Relaxed crystal structures

CaSb2O4 (I4/mmm), relaxed in r2SCAN+rVV10:
{"group": "I4/mmm", "cell": {"a": 3.728, "c": 15.29}, "sites": [["Ca", "2a", 0, 0, 0], ["Sb", "4e", 0, 0, 0.3421], ["O", "8g", 0, 0.5, 0.0985]]}

CaSb2O4 (R-3m), relaxed in r2SCAN+rVV10:
{"group": "R-3m", "cell": {"a": 3.785, "c": 28.836}, "sites": [["Ca", "3a", 0, 0, 0], ["Sb", "6c", 0, 0, 0.2321], ["O", "6c", 0, 0, 0.298], ["O", "6c", 0, 0, 0.0947]]}

MgSb2O4 (I4/mmm), relaxed in r2SCAN+rVV10:
{"group": "I4/mmm", "cell": {"a": 3.64, "c": 14.782}, "sites": [["Mg", "2a", 0, 0, 0], ["Sb", "4e", 0, 0, 0.3469], ["O", "8g", 0, 0.5, 0.0889]]}

Ca4Sb2O (P21/m), relaxed in r2SCAN+rVV10:
{"group": "P2_1/m", "cell": {"a": 6.55, "b": 6.837, "c": 8.756, "beta": 95.31}, "sites": [["Ca", "2e", 0.1763, 0.75, 0.5431], ["Ca", "2e", 0.8967, 0.75, 0.1551], ["Ca", "4f", 0.3802, -0.0115, 0.2375], ["Sb", "2e", 0.3035, 0.25, 0.5265], ["Sb", "2e", 0.7387, 0.25, 0.0903], ["O", "2e", 0.1799, 0.75, 0.2946]]}

CaSb2O4 (P4/mmm), relaxed in r2SCAN+rVV10:
{"group": "P4/mmm", "cell": {"a": 3.72, "c": 9.421}, "sites": [["Ca", "1a", 0, 0, 0], ["Sb", "2h", 0.5, 0.5, 0.2577], ["O", "4i", 0, 0.5, 0.1603]]}
